Relaxed structures from a DFT study of an adlayer of atomic I on Si-terminated PtSi(011) (axes b < a < c)

They can include metastable forms and reference structures, such as a clean host or a free molecule. Learned potentials proposed many of the starting structures, and made any amorphous part.

A slab (I10Pt48Si48), relaxed in rev-vdW-DF2 with the first 48 atoms held:
106
Lattice="13.2958 0 0 -5.9615 11.8844 0 0 0 25" pbc="T T F"
Si 6.135 1.099 6
Si 12.101 1.52 6
Si 1.321 4.07 6
Si 7.286 4.491 6
Si -3.494 7.041 6
Si 2.472 7.462 6
Si 4.988 10.012 6
Si -2.342 10.433 6
Pt 3.877 0.831 6.859
Pt 8.06 2.352 6.859
Pt -0.938 3.802 6.859
Pt 3.245 5.323 6.859
Pt 7.544 6.773 6.859
Pt -1.569 8.294 6.859
Pt 2.729 9.744 6.859
Pt 6.912 11.265 6.859
Pt 10.164 0.376 7.21
Pt 1.167 1.826 7.21
Pt 5.35 3.347 7.21
Pt 9.648 4.797 7.21
Pt 0.535 6.318 7.21
Pt 4.834 7.768 7.21
Pt -4.279 9.289 7.21
Pt 0.019 10.739 7.21
Si 7.906 0.108 8.069
Si 10.422 2.658 8.069
Si 3.091 3.079 8.069
Si 5.607 5.629 8.069
Si -1.723 6.051 8.069
Si 0.793 8.601 8.069
Si 6.758 9.022 8.069
Si -4.021 11.572 8.069
Si 4.608 0.151 9.099
Si 7.124 2.701 9.099
Si -0.206 3.122 9.099
Si 2.31 5.672 9.099
Si 8.275 6.093 9.099
Si -2.505 8.643 9.099
Si 3.461 9.065 9.099
Si 5.977 11.615 9.099
Pt 0.567 0.984 9.958
Pt 4.866 2.433 9.958
Pt 9.049 3.955 9.958
Pt 0.051 5.405 9.958
Pt 4.234 6.926 9.958
Pt 8.533 8.376 9.958
Pt -0.58 9.897 9.958
Pt 3.719 11.347 9.958
Pt 6.958 0.449 10.342
Pt 11.169 1.964 10.308
Pt 2.125 3.447 10.264
Pt 6.368 4.923 10.266
Pt -2.669 6.426 10.29
Pt 1.551 7.938 10.296
Pt 5.792 9.375 10.27
Pt -3.28 10.874 10.275
Si 2.854 1.304 11.073
Si 8.938 1.631 11.124
Si -1.956 4.273 11.096
Si 4.122 4.622 11.083
Si 6.529 7.232 11.081
Si -0.688 7.611 11.143
Si 7.778 10.563 11.083
Si 1.673 10.21 11.242
Si 5.531 1.615 12.249
Si -1.643 10.113 12.193
Si 4.41 10.546 12.211
Si -0.443 1.225 12.282
Si 8.036 4.199 12.268
Si 0.728 4.592 12.262
Si 3.226 7.178 12.259
Si 9.198 7.571 12.284
Pt 1.55 2.408 13.045
Pt 5.69 3.931 13.049
Pt 0.88 6.865 12.956
Pt 10.534 0.96 13.132
Pt 10.031 5.376 13.057
Pt 5.226 8.329 13.053
Pt -3.951 9.879 13.057
Pt 0.259 11.189 13.135
Pt 3.566 0.441 13.169
Pt 7.851 1.971 13.184
Pt -1.22 3.416 13.185
Pt 3.03 4.879 13.176
Pt 7.246 6.36 13.171
Pt 6.701 10.821 13.187
Pt -1.808 7.873 13.267
Pt 2.554 9.447 13.325
Si 1.299 0.19 14.119
Si 3.807 2.728 14.108
Si 9.807 3.156 14.14
Si -0.996 5.728 14.116
Si 4.97 6.104 14.104
Si 7.482 8.652 14.117
Si -0.479 9.397 14.555
Si 3.354 11.383 14.554
I 7.247 0.641 15.635
I 1.583 8.349 15.716
I -0.306 5.08 16.417
I 0.737 0.608 16.484
I 4.249 2.45 16.54
I 9.28 3.717 16.505
I 4.499 6.363 16.531
I 8.061 8.147 16.463
I -1.731 10.109 16.599
I 4.585 10.75 16.629

A slab (I12Pt48Si48), relaxed in rev-vdW-DF2 with the first 48 atoms held:
108
Lattice="13.2958 0 0 -5.9615 11.8844 0 0 0 25" pbc="T T F"
Si 6.135 1.099 6
Si 12.101 1.52 6
Si 1.321 4.07 6
Si 7.286 4.491 6
Si -3.494 7.041 6
Si 2.472 7.462 6
Si 4.988 10.012 6
Si -2.342 10.433 6
Pt 3.877 0.831 6.859
Pt 8.06 2.352 6.859
Pt -0.938 3.802 6.859
Pt 3.245 5.323 6.859
Pt 7.544 6.773 6.859
Pt -1.569 8.294 6.859
Pt 2.729 9.744 6.859
Pt 6.912 11.265 6.859
Pt 10.164 0.376 7.21
Pt 1.167 1.826 7.21
Pt 5.35 3.347 7.21
Pt 9.648 4.797 7.21
Pt 0.535 6.318 7.21
Pt 4.834 7.768 7.21
Pt -4.279 9.289 7.21
Pt 0.019 10.739 7.21
Si 7.906 0.108 8.069
Si 10.422 2.658 8.069
Si 3.091 3.079 8.069
Si 5.607 5.629 8.069
Si -1.723 6.051 8.069
Si 0.793 8.601 8.069
Si 6.758 9.022 8.069
Si -4.021 11.572 8.069
Si 4.608 0.151 9.099
Si 7.124 2.701 9.099
Si -0.206 3.122 9.099
Si 2.31 5.672 9.099
Si 8.275 6.093 9.099
Si -2.505 8.643 9.099
Si 3.461 9.065 9.099
Si 5.977 11.615 9.099
Pt 0.567 0.984 9.958
Pt 4.866 2.433 9.958
Pt 9.049 3.955 9.958
Pt 0.051 5.405 9.958
Pt 4.234 6.926 9.958
Pt 8.533 8.376 9.958
Pt -0.58 9.897 9.958
Pt 3.719 11.347 9.958
Pt 6.939 0.467 10.281
Pt 11.164 1.976 10.273
Pt 2.148 3.438 10.275
Pt 6.36 4.926 10.28
Pt -2.689 6.409 10.281
Pt 1.536 7.918 10.273
Pt 5.816 9.38 10.275
Pt -3.268 10.869 10.28
Si 2.874 1.287 11.111
Si 8.917 1.661 11.111
Si -1.964 4.276 11.113
Si 4.129 4.619 11.114
Si 6.541 7.229 11.111
Si -0.712 7.603 11.111
Si 1.703 10.219 11.113
Si 7.797 10.561 11.114
Si -0.439 1.266 12.223
Si 0.755 4.632 12.224
Si 3.228 7.208 12.223
Si 4.422 10.574 12.224
Si 5.528 1.635 12.272
Si 8.038 4.192 12.273
Si 9.195 7.577 12.272
Si -1.591 10.134 12.273
Pt 10.555 0.991 13.034
Pt 1.539 2.453 13.039
Pt 5.665 3.929 13.026
Pt 10.029 5.343 13.032
Pt 0.927 6.934 13.034
Pt 5.206 8.395 13.039
Pt -3.963 9.871 13.026
Pt 0.4 11.285 13.032
Pt 3.563 0.474 13.246
Pt 7.881 1.914 13.248
Pt -1.181 3.445 13.2
Pt 3.034 4.949 13.203
Pt 7.23 6.416 13.246
Pt -1.748 7.856 13.248
Pt 2.486 9.387 13.2
Pt 6.701 10.891 13.203
Si 3.739 2.798 14.153
Si 9.876 3.113 14.152
Si -0.773 5.638 14.242
Si 7.407 8.741 14.153
Si 0.248 9.056 14.152
Si 2.895 11.579 14.242
Si 1.136 0.358 14.251
Si 4.803 6.301 14.251
I 6.845 0.995 15.696
I 6.857 5.09 15.699
I -2.784 6.938 15.696
I -2.772 11.033 15.7
I -0.01 1.063 16.354
I 0.36 4.936 16.352
I 3.657 7.005 16.353
I 4.027 10.878 16.352
I 3.79 2.856 16.657
I 9.894 3.191 16.655
I 7.457 8.797 16.657
I 0.265 9.133 16.655

A slab (I12Pt48Si48), relaxed in rev-vdW-DF2 with the first 48 atoms held:
108
Lattice="13.2958 0 0 -5.9615 11.8844 0 0 0 25" pbc="T T F"
Si 6.135 1.099 6
Si 12.101 1.52 6
Si 1.321 4.07 6
Si 7.286 4.491 6
Si -3.494 7.041 6
Si 2.472 7.462 6
Si 4.988 10.012 6
Si -2.342 10.433 6
Pt 3.877 0.831 6.859
Pt 8.06 2.352 6.859
Pt -0.938 3.802 6.859
Pt 3.245 5.323 6.859
Pt 7.544 6.773 6.859
Pt -1.569 8.294 6.859
Pt 2.729 9.744 6.859
Pt 6.912 11.265 6.859
Pt 10.164 0.376 7.21
Pt 1.167 1.826 7.21
Pt 5.35 3.347 7.21
Pt 9.648 4.797 7.21
Pt 0.535 6.318 7.21
Pt 4.834 7.768 7.21
Pt -4.279 9.289 7.21
Pt 0.019 10.739 7.21
Si 7.906 0.108 8.069
Si 10.422 2.658 8.069
Si 3.091 3.079 8.069
Si 5.607 5.629 8.069
Si -1.723 6.051 8.069
Si 0.793 8.601 8.069
Si 6.758 9.022 8.069
Si -4.021 11.572 8.069
Si 4.608 0.151 9.099
Si 7.124 2.701 9.099
Si -0.206 3.122 9.099
Si 2.31 5.672 9.099
Si 8.275 6.093 9.099
Si -2.505 8.643 9.099
Si 3.461 9.065 9.099
Si 5.977 11.615 9.099
Pt 0.567 0.984 9.958
Pt 4.866 2.433 9.958
Pt 9.049 3.955 9.958
Pt 0.051 5.405 9.958
Pt 4.234 6.926 9.958
Pt 8.533 8.376 9.958
Pt -0.58 9.897 9.958
Pt 3.719 11.347 9.958
Pt 6.963 0.466 10.273
Pt 11.175 1.955 10.28
Pt 2.125 3.438 10.28
Pt 6.35 4.947 10.273
Pt -2.666 6.408 10.273
Pt 1.546 7.897 10.28
Pt 5.793 9.38 10.28
Pt -3.279 10.889 10.273
Si 2.852 1.305 11.113
Si 8.943 1.648 11.112
Si -1.941 4.258 11.112
Si 4.104 4.63 11.112
Si 6.519 7.247 11.113
Si -0.686 7.59 11.112
Si 1.726 10.2 11.112
Si 7.771 10.573 11.112
Si 5.572 1.661 12.224
Si 8.043 4.239 12.223
Si 9.239 7.603 12.224
Si -1.586 10.181 12.223
Si -0.445 1.218 12.271
Si 0.717 4.604 12.271
Si 3.222 7.161 12.271
Si 4.384 10.546 12.271
Pt 10.48 0.957 13.027
Pt 1.546 2.368 13.028
Pt 5.744 3.962 13.038
Pt 10.023 5.424 13.037
Pt 0.851 6.899 13.027
Pt 5.214 8.31 13.028
Pt -3.884 9.904 13.038
Pt 0.395 11.366 13.037
Pt 3.637 0.475 13.202
Pt 7.851 1.977 13.201
Pt -1.249 3.445 13.246
Pt 3.068 4.884 13.247
Pt 7.304 6.417 13.202
Pt -1.777 7.92 13.201
Pt 2.419 9.387 13.246
Pt 6.735 10.827 13.247
Si 1.397 0.141 14.153
Si 4.05 2.663 14.25
Si -1.072 5.768 14.152
Si 5.065 6.083 14.153
Si 2.595 11.71 14.152
Si 9.622 3.327 14.251
Si 7.717 8.606 14.25
Si -0.007 9.269 14.251
I 11.677 2.116 15.699
I 2.041 3.961 15.698
I 2.049 8.059 15.699
I 5.708 9.903 15.698
I 5.185 1.961 16.359
I 8.48 4.03 16.356
I 8.852 7.904 16.359
I -1.149 9.972 16.356
I 1.416 0.218 16.654
I -1.016 5.821 16.654
I 5.083 6.16 16.654
I 2.651 11.764 16.654

A slab (I12Pt48Si48), relaxed in rev-vdW-DF2 with the first 48 atoms held:
108
Lattice="13.2958 0 0 -5.9615 11.8844 0 0 0 25" pbc="T T F"
Si 6.135 1.099 6
Si 12.101 1.52 6
Si 1.321 4.07 6
Si 7.286 4.491 6
Si -3.494 7.041 6
Si 2.472 7.462 6
Si 4.988 10.012 6
Si -2.342 10.433 6
Pt 3.877 0.831 6.859
Pt 8.06 2.352 6.859
Pt -0.938 3.802 6.859
Pt 3.245 5.323 6.859
Pt 7.544 6.773 6.859
Pt -1.569 8.294 6.859
Pt 2.729 9.744 6.859
Pt 6.912 11.265 6.859
Pt 10.164 0.376 7.21
Pt 1.167 1.826 7.21
Pt 5.35 3.347 7.21
Pt 9.648 4.797 7.21
Pt 0.535 6.318 7.21
Pt 4.834 7.768 7.21
Pt -4.279 9.289 7.21
Pt 0.019 10.739 7.21
Si 7.906 0.108 8.069
Si 10.422 2.658 8.069
Si 3.091 3.079 8.069
Si 5.607 5.629 8.069
Si -1.723 6.051 8.069
Si 0.793 8.601 8.069
Si 6.758 9.022 8.069
Si -4.021 11.572 8.069
Si 4.608 0.151 9.099
Si 7.124 2.701 9.099
Si -0.206 3.122 9.099
Si 2.31 5.672 9.099
Si 8.275 6.093 9.099
Si -2.505 8.643 9.099
Si 3.461 9.065 9.099
Si 5.977 11.615 9.099
Pt 0.567 0.984 9.958
Pt 4.866 2.433 9.958
Pt 9.049 3.955 9.958
Pt 0.051 5.405 9.958
Pt 4.234 6.926 9.958
Pt 8.533 8.376 9.958
Pt -0.58 9.897 9.958
Pt 3.719 11.347 9.958
Pt 6.961 0.46 10.319
Pt 11.172 1.992 10.322
Pt 2.133 3.43 10.257
Pt 6.359 4.928 10.282
Pt -2.668 6.433 10.295
Pt 5.802 9.364 10.273
Pt -3.277 10.867 10.273
Pt 1.528 7.937 10.355
Si 2.873 1.293 11.071
Si 8.927 1.649 11.143
Si -1.946 4.295 11.149
Si 4.111 4.633 11.088
Si 6.547 7.226 11.14
Si 7.776 10.565 11.075
Si -0.705 7.598 11.206
Si 1.685 10.222 11.225
Si 8.013 4.203 12.23
Si 0.751 4.577 12.175
Si 3.162 7.234 12.242
Si -1.664 10.138 12.176
Si 4.398 10.561 12.2
Si -0.418 1.22 12.264
Si 5.552 1.649 12.256
Si 9.182 7.57 12.282
Pt 9.989 5.322 12.945
Pt 1.572 2.407 13.02
Pt 5.645 3.965 13.034
Pt 5.182 8.378 13.036
Pt -3.97 9.884 13.049
Pt 0.266 11.256 13.04
Pt 10.57 0.968 13.084
Pt 0.821 6.789 13.051
Pt 3.574 0.459 13.186
Pt 7.887 2.015 13.223
Pt -1.136 3.412 13.232
Pt 3.012 4.928 13.188
Pt 6.692 10.829 13.172
Pt 7.208 6.399 13.313
Pt -1.784 7.985 13.305
Pt 2.535 9.512 13.337
Si 1.296 0.193 14.106
Si 3.789 2.756 14.112
Si 4.836 6.245 14.131
Si 9.931 3.118 14.186
Si 7.455 8.705 14.171
Si -0.444 5.356 14.508
Si -0.491 9.592 14.558
Si 3.347 11.451 14.552
I 7.299 0.79 15.692
I 7.4 4.922 15.665
I -2.36 6.658 15.716
I 1.468 8.463 15.742
I 0.69 0.677 16.438
I 4.305 6.639 16.546
I -1.763 10.448 16.539
I 4.21 2.56 16.556
I 0.81 4.649 16.551
I 7.903 8.63 16.618
I 4.561 10.752 16.612
I 10.324 2.967 16.682

A slab (I13Pt48Si48), relaxed in rev-vdW-DF2 with the first 48 atoms held:
109
Lattice="13.2958 0 0 -5.9615 11.8844 0 0 0 25" pbc="T T F"
Si 6.135 1.099 6
Si 12.101 1.52 6
Si 1.321 4.07 6
Si 7.286 4.491 6
Si -3.494 7.041 6
Si 2.472 7.462 6
Si 4.988 10.012 6
Si -2.342 10.433 6
Pt 3.877 0.831 6.859
Pt 8.06 2.352 6.859
Pt -0.938 3.802 6.859
Pt 3.245 5.323 6.859
Pt 7.544 6.773 6.859
Pt -1.569 8.294 6.859
Pt 2.729 9.744 6.859
Pt 6.912 11.265 6.859
Pt 10.164 0.376 7.21
Pt 1.167 1.826 7.21
Pt 5.35 3.347 7.21
Pt 9.648 4.797 7.21
Pt 0.535 6.318 7.21
Pt 4.834 7.768 7.21
Pt -4.279 9.289 7.21
Pt 0.019 10.739 7.21
Si 7.906 0.108 8.069
Si 10.422 2.658 8.069
Si 3.091 3.079 8.069
Si 5.607 5.629 8.069
Si -1.723 6.051 8.069
Si 0.793 8.601 8.069
Si 6.758 9.022 8.069
Si -4.021 11.572 8.069
Si 4.608 0.151 9.099
Si 7.124 2.701 9.099
Si -0.206 3.122 9.099
Si 2.31 5.672 9.099
Si 8.275 6.093 9.099
Si -2.505 8.643 9.099
Si 3.461 9.065 9.099
Si 5.977 11.615 9.099
Pt 0.567 0.984 9.958
Pt 4.866 2.433 9.958
Pt 9.049 3.955 9.958
Pt 0.051 5.405 9.958
Pt 4.234 6.926 9.958
Pt 8.533 8.376 9.958
Pt -0.58 9.897 9.958
Pt 3.719 11.347 9.958
Pt 6.944 0.488 10.296
Pt 11.152 1.974 10.328
Pt 2.144 3.427 10.264
Pt 6.349 4.907 10.34
Pt -2.7 6.391 10.254
Pt 1.539 7.947 10.299
Pt 5.827 9.356 10.269
Pt -3.274 10.86 10.285
Si 8.904 1.669 11.139
Si -1.977 4.284 11.13
Si 4.114 4.602 11.097
Si -0.728 7.614 11.103
Si 7.807 10.548 11.113
Si 2.878 1.3 11.159
Si 6.562 7.21 11.156
Si 1.696 10.253 11.166
Si 4.404 10.541 12.146
Si -0.468 1.255 12.224
Si 0.703 4.651 12.222
Si 3.224 7.188 12.232
Si 5.474 1.712 12.313
Si 8.027 4.271 12.257
Si 9.223 7.631 12.273
Si -1.598 10.211 12.255
Pt 1.489 2.418 12.964
Pt 10.083 5.446 13.033
Pt 5.218 8.369 13.017
Pt 0.378 11.293 13.017
Pt 10.534 0.906 13.085
Pt 3.017 4.95 13.109
Pt 0.919 6.96 13.052
Pt 3.6 0.448 13.229
Pt 7.92 2.095 13.232
Pt -1.229 3.422 13.212
Pt -1.691 7.974 13.247
Pt 2.553 9.373 13.228
Pt -4.007 9.914 13.189
Pt 6.66 10.857 13.162
Pt 5.713 3.947 13.279
Pt 7.274 6.484 13.354
Si 1.256 0.281 14.053
Si -0.947 5.738 14.073
Si 4.908 6.176 14.099
Si 0.369 9.117 14.219
Si 9.927 2.995 14.303
Si 7.327 8.772 14.291
Si 3.504 11.194 14.571
Si 4.892 3.166 15.388
I 7.445 0.618 15.513
I 2.346 3.812 15.565
I 8.642 5.558 15.562
I -2.726 8.991 15.591
I 4.147 0.707 15.957
I 0.398 0.605 16.357
I 4.134 6.866 16.355
I -0.681 5.582 16.538
I 0.66 9.168 16.739
I 10.246 2.628 16.803
I 7.36 8.681 16.847
I 4.335 10.655 16.86
I 5.924 3.611 17.649

A slab (I13Pt48Si48), relaxed in rev-vdW-DF2 with the first 48 atoms held:
109
Lattice="13.2958 0 0 -5.9615 11.8844 0 0 0 25" pbc="T T F"
Si 6.135 1.099 6
Si 12.101 1.52 6
Si 1.321 4.07 6
Si 7.286 4.491 6
Si -3.494 7.041 6
Si 2.472 7.462 6
Si 4.988 10.012 6
Si -2.342 10.433 6
Pt 3.877 0.831 6.859
Pt 8.06 2.352 6.859
Pt -0.938 3.802 6.859
Pt 3.245 5.323 6.859
Pt 7.544 6.773 6.859
Pt -1.569 8.294 6.859
Pt 2.729 9.744 6.859
Pt 6.912 11.265 6.859
Pt 10.164 0.376 7.21
Pt 1.167 1.826 7.21
Pt 5.35 3.347 7.21
Pt 9.648 4.797 7.21
Pt 0.535 6.318 7.21
Pt 4.834 7.768 7.21
Pt -4.279 9.289 7.21
Pt 0.019 10.739 7.21
Si 7.906 0.108 8.069
Si 10.422 2.658 8.069
Si 3.091 3.079 8.069
Si 5.607 5.629 8.069
Si -1.723 6.051 8.069
Si 0.793 8.601 8.069
Si 6.758 9.022 8.069
Si -4.021 11.572 8.069
Si 4.608 0.151 9.099
Si 7.124 2.701 9.099
Si -0.206 3.122 9.099
Si 2.31 5.672 9.099
Si 8.275 6.093 9.099
Si -2.505 8.643 9.099
Si 3.461 9.065 9.099
Si 5.977 11.615 9.099
Pt 0.567 0.984 9.958
Pt 4.866 2.433 9.958
Pt 9.049 3.955 9.958
Pt 0.051 5.405 9.958
Pt 4.234 6.926 9.958
Pt 8.533 8.376 9.958
Pt -0.58 9.897 9.958
Pt 3.719 11.347 9.958
Pt -3.286 10.888 10.238
Pt 6.969 0.464 10.254
Pt 11.152 1.939 10.291
Pt 2.122 3.423 10.296
Pt 6.359 4.944 10.268
Pt -2.669 6.398 10.268
Pt 1.517 7.881 10.251
Pt 5.808 9.376 10.286
Si 2.854 1.292 11.117
Si -1.928 4.24 11.118
Si 4.11 4.628 11.08
Si 6.542 7.242 11.13
Si -0.722 7.604 11.139
Si 1.763 10.181 11.083
Si 8.932 1.651 11.166
Si 7.771 10.567 11.167
Si 5.604 1.678 12.221
Si 8.067 4.272 12.248
Si 0.779 4.653 12.236
Si 3.193 7.226 12.233
Si 9.19 7.607 12.221
Si -1.551 10.158 12.239
Si -0.394 1.249 12.273
Si 4.475 10.593 12.256
Pt -3.842 9.93 12.945
Pt 5.712 3.999 12.99
Pt 10.069 5.411 13.006
Pt 0.875 6.963 13.044
Pt 5.202 8.367 13.025
Pt 0.466 11.359 12.951
Pt 1.652 2.385 13.14
Pt 3.716 0.447 13.177
Pt 10.521 1.034 13.171
Pt 3.065 4.931 13.18
Pt 2.472 9.404 13.217
Pt 7.86 2.042 13.276
Pt -1.142 3.5 13.253
Pt 7.282 6.464 13.264
Pt -1.826 7.897 13.281
Pt 6.845 10.854 13.371
Si 3.931 2.739 14.103
Si 0.132 9.194 14.11
Si 1.555 0.07 14.227
Si 9.856 3.272 14.159
Si -0.916 5.804 14.211
Si 4.89 6.235 14.209
Si 2.64 11.695 14.223
Si 7.44 8.68 14.42
I 11.722 0.283 15.613
I 0.545 3.227 15.552
I -3.473 8.018 15.623
I 6.873 5.218 15.776
I 7.269 1.254 15.958
I 3.197 9.804 15.959
I 3.198 6.317 16.143
I -0.489 9.937 16.426
I 4.116 2.7 16.608
I 9.991 3.545 16.657
I -0.669 6.206 16.745
I -4.149 11.692 16.718
I 6.642 8.709 16.931

A slab (I13Pt48Si48), relaxed in rev-vdW-DF2 with the first 48 atoms held:
109
Lattice="13.2958 0 0 -5.9615 11.8844 0 0 0 25" pbc="T T F"
Si 6.135 1.099 6
Si 12.101 1.52 6
Si 1.321 4.07 6
Si 7.286 4.491 6
Si -3.494 7.041 6
Si 2.472 7.462 6
Si 4.988 10.012 6
Si -2.342 10.433 6
Pt 3.877 0.831 6.859
Pt 8.06 2.352 6.859
Pt -0.938 3.802 6.859
Pt 3.245 5.323 6.859
Pt 7.544 6.773 6.859
Pt -1.569 8.294 6.859
Pt 2.729 9.744 6.859
Pt 6.912 11.265 6.859
Pt 10.164 0.376 7.21
Pt 1.167 1.826 7.21
Pt 5.35 3.347 7.21
Pt 9.648 4.797 7.21
Pt 0.535 6.318 7.21
Pt 4.834 7.768 7.21
Pt -4.279 9.289 7.21
Pt 0.019 10.739 7.21
Si 7.906 0.108 8.069
Si 10.422 2.658 8.069
Si 3.091 3.079 8.069
Si 5.607 5.629 8.069
Si -1.723 6.051 8.069
Si 0.793 8.601 8.069
Si 6.758 9.022 8.069
Si -4.021 11.572 8.069
Si 4.608 0.151 9.099
Si 7.124 2.701 9.099
Si -0.206 3.122 9.099
Si 2.31 5.672 9.099
Si 8.275 6.093 9.099
Si -2.505 8.643 9.099
Si 3.461 9.065 9.099
Si 5.977 11.615 9.099
Pt 0.567 0.984 9.958
Pt 4.866 2.433 9.958
Pt 9.049 3.955 9.958
Pt 0.051 5.405 9.958
Pt 4.234 6.926 9.958
Pt 8.533 8.376 9.958
Pt -0.58 9.897 9.958
Pt 3.719 11.347 9.958
Pt 5.815 9.387 10.249
Pt -3.281 10.885 10.241
Pt 6.98 0.457 10.288
Pt 11.161 1.942 10.256
Pt 2.136 3.444 10.298
Pt 6.335 4.952 10.273
Pt -2.673 6.397 10.263
Pt 1.527 7.91 10.278
Si 2.862 1.303 11.112
Si 8.94 1.66 11.129
Si -1.913 4.241 11.106
Si 6.551 7.236 11.12
Si -0.73 7.613 11.124
Si 7.781 10.57 11.144
Si 4.079 4.664 11.193
Si 1.763 10.19 11.186
Si 5.569 1.636 12.211
Si 8.004 4.224 12.231
Si 3.173 7.247 12.203
Si 9.176 7.586 12.214
Si 4.427 10.62 12.247
Si -0.395 1.247 12.263
Si 0.805 4.62 12.281
Si -1.569 10.16 12.255
Pt 5.685 3.937 12.942
Pt 5.228 8.414 12.901
Pt 10.005 5.383 12.962
Pt 0.874 6.948 13.011
Pt -3.874 9.902 12.975
Pt 0.434 11.322 13.016
Pt 10.527 1.065 13.052
Pt 1.678 2.422 13.091
Pt 3.651 0.439 13.169
Pt 7.823 1.931 13.219
Pt -1.186 3.482 13.267
Pt 7.255 6.454 13.27
Pt -1.832 7.864 13.274
Pt 6.823 10.847 13.343
Pt 3.091 5.024 13.407
Pt 2.504 9.418 13.407
Si 9.74 3.229 14.074
Si -0.947 5.752 14.143
Si 0.117 9.154 14.119
Si 1.461 0.13 14.233
Si 3.967 2.751 14.211
Si 4.72 6.547 14.31
Si 2.602 11.728 14.328
Si 7.585 8.664 14.353
I 5.314 11.454 15.506
I -0.047 2.548 15.56
I -3.395 7.915 15.645
I 6.497 5.396 15.799
I 3.258 8.161 15.893
I 5.371 1.636 16.027
I 2.903 4.478 16.245
I 9.5 3.603 16.526
I -0.305 9.603 16.518
I -0.615 5.878 16.632
I -3.993 11.756 16.701
I 8.349 0.042 16.964
I 6.88 8.802 16.973

A slab (I13Pt48Si48), relaxed in rev-vdW-DF2 with the first 48 atoms held:
109
Lattice="13.2958 0 0 -5.9615 11.8844 0 0 0 25" pbc="T T F"
Si 6.135 1.099 6
Si 12.101 1.52 6
Si 1.321 4.07 6
Si 7.286 4.491 6
Si -3.494 7.041 6
Si 2.472 7.462 6
Si 4.988 10.012 6
Si -2.342 10.433 6
Pt 3.877 0.831 6.859
Pt 8.06 2.352 6.859
Pt -0.938 3.802 6.859
Pt 3.245 5.323 6.859
Pt 7.544 6.773 6.859
Pt -1.569 8.294 6.859
Pt 2.729 9.744 6.859
Pt 6.912 11.265 6.859
Pt 10.164 0.376 7.21
Pt 1.167 1.826 7.21
Pt 5.35 3.347 7.21
Pt 9.648 4.797 7.21
Pt 0.535 6.318 7.21
Pt 4.834 7.768 7.21
Pt -4.279 9.289 7.21
Pt 0.019 10.739 7.21
Si 7.906 0.108 8.069
Si 10.422 2.658 8.069
Si 3.091 3.079 8.069
Si 5.607 5.629 8.069
Si -1.723 6.051 8.069
Si 0.793 8.601 8.069
Si 6.758 9.022 8.069
Si -4.021 11.572 8.069
Si 4.608 0.151 9.099
Si 7.124 2.701 9.099
Si -0.206 3.122 9.099
Si 2.31 5.672 9.099
Si 8.275 6.093 9.099
Si -2.505 8.643 9.099
Si 3.461 9.065 9.099
Si 5.977 11.615 9.099
Pt 0.567 0.984 9.958
Pt 4.866 2.433 9.958
Pt 9.049 3.955 9.958
Pt 0.051 5.405 9.958
Pt 4.234 6.926 9.958
Pt 8.533 8.376 9.958
Pt -0.58 9.897 9.958
Pt 3.719 11.347 9.958
Pt 2.13 3.429 10.239
Pt 6.957 0.463 10.27
Pt 11.163 1.96 10.289
Pt 6.341 4.945 10.267
Pt -2.658 6.405 10.252
Pt 1.535 7.877 10.264
Pt 5.812 9.379 10.278
Pt -3.302 10.899 10.251
Si 2.878 1.297 11.122
Si 8.927 1.655 11.119
Si 4.077 4.652 11.114
Si 6.561 7.231 11.139
Si -0.686 7.589 11.122
Si 1.728 10.19 11.082
Si -1.936 4.254 11.171
Si 7.712 10.627 11.196
Si -0.465 1.315 12.242
Si 5.561 1.684 12.242
Si 8.067 4.188 12.21
Si 9.216 7.591 12.231
Si -1.619 10.184 12.217
Si 0.703 4.686 12.264
Si 3.257 7.279 12.264
Si 4.474 10.536 12.255
Pt -3.942 9.925 12.898
Pt 10.53 0.933 13.046
Pt 1.647 2.527 12.974
Pt 5.712 3.986 12.984
Pt 10.044 5.417 12.964
Pt 5.332 8.391 13.024
Pt 0.374 11.349 12.989
Pt 0.822 6.993 13.137
Pt 7.882 1.958 13.233
Pt -1.838 7.919 13.181
Pt 2.423 9.41 13.197
Pt 3.626 0.501 13.265
Pt 3.083 5.041 13.265
Pt 7.331 6.342 13.268
Pt -1.244 3.491 13.372
Pt 6.774 10.959 13.489
Si 3.885 2.846 14.116
Si 0.072 9.177 14.096
Si 1.288 0.384 14.219
Si -1.191 5.815 14.244
Si 5.054 6.245 14.158
Si 7.648 8.687 14.154
Si 2.741 11.641 14.187
Si 9.777 3.11 14.39
I 0.254 2.565 15.602
I 8.079 4.832 15.642
I 1.893 6.011 15.588
I 6.897 0.997 15.761
I 3.301 9.83 15.935
I -2.98 11.582 15.979
I 8.846 8.252 16.322
I 6.504 11.078 16.33
I 4.102 3.094 16.621
I -0.327 9.289 16.569
I 5.247 6.74 16.653
I -1.506 5.71 16.757
I 10.153 2.245 16.854
